Relaxed structures: F-43m SiC(110) on P-3m1 SrMg2As2(0001)

5 cells of SiC(110) on 4 of SrMg2As2(0001), with [001] along [11-20]; the film is strained by +1.2% and −0.9% in the plane and −0.2% along its normal. The learned potential PET-MAD placed the film on the substrate, for up to three pairs of terminations. DFT then relaxed up to 6 Å on each side of the interface, with the rest of the substrate held and the rest of the film rigid, and the same atoms of each slab alone.

The interface (24 As, 60 C, 24 Mg, 60 Si and 12 Sr atoms), relaxed in r2SCAN+rVV10:
180
Lattice="4.402 0 0 0 15.2489 0 0 0 51.84" pbc="T T F"
Mg 2.197 1.274 6.501
Mg 4.398 5.087 6.501
Mg 2.197 8.899 6.501
Mg 4.398 12.711 6.501
As 4.399 2.544 7.087
As 2.198 6.356 7.087
As 4.399 10.168 7.087
As 2.198 13.98 7.087
Sr 0.001 0.004 9.098
Sr 2.202 3.816 9.098
Sr 0.001 7.629 9.098
Sr 2.202 11.441 9.098
As 2.201 1.271 11.017
As 0 5.083 11.017
As 2.201 8.895 11.017
As 0 12.707 11.017
Mg 0 2.542 11.823
Mg 2.201 6.354 11.823
Mg 0 10.166 11.823
Mg 2.201 13.978 11.823
Mg 2.201 1.271 13.722
Mg 0 5.083 13.722
Mg 2.201 8.895 13.722
Mg 0 12.707 13.722
As 0 2.542 14.529
As 2.201 6.354 14.529
As 0 10.166 14.529
As 2.201 13.978 14.529
Sr 0 0 16.467
Sr 2.201 3.812 16.467
Sr 0 7.625 16.467
Sr 2.201 11.437 16.467
As 2.201 1.271 18.406
As 0 5.083 18.406
As 2.201 8.895 18.406
As 0 12.707 18.406
Mg 0 2.542 19.212
Mg 2.201 6.354 19.212
Mg 0 10.166 19.212
Mg 2.201 13.978 19.212
Mg 2.201 1.271 21.111
Mg 0 5.083 21.111
Mg 2.201 8.895 21.111
Mg 0 12.707 21.111
As 4.377 2.558 21.946
As 2.217 6.339 21.936
As 0.003 10.148 21.898
As 2.19 13.995 21.891
Sr 2.192 11.456 23.75
Sr 4.325 0.026 23.922
Sr 2.092 3.728 23.925
Sr 0.097 7.617 23.867
As 0.444 12.833 25.716
As 1.619 9.24 26.015
As 1.68 1.191 26.094
As 0.956 5.5 26.106
Mg 3.735 10.619 26.469
Mg 2.738 14.094 26.702
Mg 2.909 7.071 26.808
Mg 3.005 3.239 27.151
Si 0.553 0.36 28.491
Si 0.536 6.227 28.543
C 4 7.792 28.511
Si 0.616 9.327 28.502
C 4.029 10.884 28.516
Si 0.491 12.487 28.485
C 3.95 14.06 28.505
C 3.942 1.854 28.612
C 3.88 4.745 28.627
Si 0.454 3.306 28.955
C 1.771 12.463 29.925
C 1.737 0.269 29.998
C 1.753 6.321 30.013
Si 2.88 7.844 29.993
C 1.789 9.366 29.971
Si 2.866 10.911 29.951
Si 2.852 14.007 29.992
Si 2.846 1.757 30.084
Si 2.837 4.826 30.125
C 1.788 3.297 30.155
Si 0.654 9.395 31.532
C 3.944 10.92 31.534
Si 0.649 12.445 31.52
Si 0.64 0.237 31.565
C 3.938 1.759 31.622
C 3.95 4.828 31.636
Si 0.646 6.354 31.579
C 3.947 7.867 31.564
C 3.938 13.969 31.557
Si 0.618 3.288 31.672
C 1.744 0.236 33.103
Si 2.844 1.752 33.133
C 1.76 3.293 33.14
Si 2.846 4.832 33.139
C 1.751 6.352 33.108
Si 2.856 7.879 33.101
C 1.746 9.397 33.087
Si 2.858 10.921 33.084
C 1.744 12.441 33.08
Si 2.854 13.96 33.097
Si 0.648 0.244 34.645
C 3.947 1.769 34.645
Si 0.648 3.294 34.645
C 3.947 4.819 34.645
Si 0.648 6.344 34.645
C 3.947 7.869 34.645
Si 0.648 9.394 34.645
C 3.947 10.919 34.645
Si 0.648 12.444 34.645
C 3.947 13.968 34.645
C 1.746 0.244 36.18
Si 2.849 1.769 36.18
C 1.746 3.294 36.18
Si 2.849 4.819 36.18
C 1.746 6.344 36.18
Si 2.849 7.869 36.18
C 1.746 9.394 36.18
Si 2.849 10.919 36.18
C 1.746 12.443 36.18
Si 2.849 13.968 36.18
Si 0.648 0.244 37.715
C 3.947 1.769 37.715
Si 0.648 3.294 37.715
C 3.947 4.819 37.715
Si 0.648 6.344 37.715
C 3.947 7.869 37.715
Si 0.648 9.394 37.715
C 3.947 10.919 37.715
Si 0.648 12.444 37.715
C 3.947 13.968 37.715
C 1.746 0.244 39.251
Si 2.849 1.769 39.251
C 1.746 3.294 39.251
Si 2.849 4.819 39.251
C 1.746 6.344 39.251
Si 2.849 7.869 39.251
C 1.746 9.394 39.251
Si 2.849 10.919 39.251
C 1.746 12.443 39.251
Si 2.849 13.968 39.251
Si 0.651 0.243 40.785
C 3.951 1.768 40.781
Si 0.651 3.293 40.785
C 3.951 4.818 40.781
Si 0.651 6.343 40.785
C 3.951 7.868 40.781
Si 0.651 9.393 40.785
C 3.951 10.918 40.781
Si 0.651 12.443 40.785
C 3.951 13.967 40.781
C 1.742 0.243 42.321
Si 2.846 1.768 42.294
C 1.742 3.293 42.321
Si 2.846 4.818 42.294
C 1.742 6.343 42.321
Si 2.846 7.867 42.294
C 1.742 9.392 42.321
Si 2.846 10.917 42.294
C 1.742 12.442 42.321
Si 2.846 13.967 42.294
Si 0.649 0.242 43.899
C 3.974 1.768 43.862
Si 0.649 3.292 43.899
C 3.974 4.818 43.862
Si 0.649 6.342 43.899
C 3.974 7.868 43.862
Si 0.649 9.392 43.899
C 3.974 10.917 43.862
Si 0.649 12.442 43.899
C 3.974 13.967 43.862
Si 2.624 1.769 45.119
Si 2.624 4.819 45.119
Si 2.624 7.869 45.119
Si 2.624 10.918 45.119
Si 2.624 13.968 45.119
C 1.785 0.243 45.36
C 1.785 3.292 45.36
C 1.785 6.342 45.36
C 1.785 9.392 45.36
C 1.785 12.442 45.36

The strained slab of F-43m SiC(110) alone (60 C and 60 Si atoms), relaxed in r2SCAN+rVV10:
120
Lattice="4.402 0 0 0 15.2489 0 0 0 30.24" pbc="T T F"
C 3.966 1.766 6.696
C 3.966 4.816 6.696
C 3.966 7.865 6.696
C 3.966 10.915 6.696
C 3.966 13.965 6.696
Si 0.426 0.241 6.923
Si 0.426 3.291 6.923
Si 0.426 6.34 6.923
Si 0.426 9.39 6.923
Si 0.426 12.44 6.923
C 1.758 0.241 8.197
Si 2.836 1.766 8.157
C 1.757 3.291 8.197
Si 2.836 4.816 8.157
C 1.757 6.341 8.197
Si 2.836 7.865 8.157
C 1.757 9.39 8.197
Si 2.835 10.915 8.157
C 1.757 12.44 8.197
Si 2.836 13.965 8.157
C 3.92 1.767 9.745
C 3.92 4.816 9.745
C 3.92 7.866 9.745
C 3.92 10.916 9.745
C 3.92 13.966 9.745
Si 0.622 0.241 9.761
Si 0.622 3.291 9.761
Si 0.622 6.341 9.76
Si 0.622 9.391 9.76
Si 0.622 12.441 9.761
C 1.731 0.241 11.282
Si 2.834 1.767 11.278
C 1.731 3.291 11.283
Si 2.834 4.817 11.278
C 1.731 6.341 11.282
Si 2.835 7.866 11.278
C 1.731 9.391 11.282
Si 2.835 10.916 11.278
C 1.731 12.441 11.283
Si 2.835 13.966 11.278
Si 0.63 0.242 12.818
C 3.929 1.767 12.817
Si 0.63 3.292 12.818
C 3.929 4.816 12.817
Si 0.63 6.341 12.818
C 3.929 7.866 12.817
Si 0.63 9.391 12.818
C 3.929 10.916 12.817
Si 0.63 12.441 12.818
C 3.929 13.966 12.817
C 1.728 0.242 14.353
Si 2.831 1.767 14.353
C 1.728 3.291 14.353
Si 2.831 4.816 14.353
C 1.728 6.341 14.353
Si 2.831 7.866 14.353
C 1.728 9.391 14.353
Si 2.831 10.916 14.353
C 1.728 12.441 14.353
Si 2.831 13.966 14.353
Si 0.63 0.242 15.888
C 3.929 1.767 15.888
Si 0.63 3.292 15.888
C 3.929 4.816 15.888
Si 0.63 6.341 15.888
C 3.929 7.866 15.888
Si 0.63 9.391 15.888
C 3.929 10.916 15.888
Si 0.63 12.441 15.888
C 3.929 13.966 15.888
C 1.728 0.242 17.423
Si 2.831 1.767 17.424
C 1.728 3.291 17.423
Si 2.831 4.816 17.424
C 1.728 6.341 17.423
Si 2.831 7.866 17.424
C 1.728 9.391 17.423
Si 2.831 10.916 17.424
C 1.728 12.441 17.423
Si 2.831 13.966 17.424
Si 0.633 0.241 18.957
C 3.933 1.766 18.953
Si 0.633 3.291 18.957
C 3.933 4.815 18.953
Si 0.633 6.34 18.957
C 3.933 7.865 18.953
Si 0.633 9.39 18.957
C 3.933 10.915 18.953
Si 0.633 12.44 18.957
C 3.933 13.965 18.953
C 1.724 0.24 20.494
Si 2.828 1.765 20.467
C 1.724 3.29 20.494
Si 2.828 4.815 20.467
C 1.724 6.34 20.494
Si 2.828 7.865 20.467
C 1.724 9.39 20.494
Si 2.828 10.915 20.467
C 1.724 12.44 20.494
Si 2.828 13.964 20.467
C 3.955 1.765 22.035
C 3.955 4.815 22.035
C 3.955 7.865 22.035
C 3.955 10.915 22.035
C 3.955 13.965 22.035
Si 0.63 0.24 22.071
Si 0.63 3.29 22.071
Si 0.63 6.339 22.071
Si 0.63 9.389 22.071
Si 0.63 12.439 22.071
Si 2.605 1.766 23.292
Si 2.605 4.816 23.292
Si 2.605 7.866 23.292
Si 2.605 10.916 23.292
Si 2.605 13.966 23.292
C 1.767 0.24 23.533
C 1.767 3.29 23.533
C 1.767 6.34 23.533
C 1.767 9.389 23.533
C 1.767 12.439 23.533
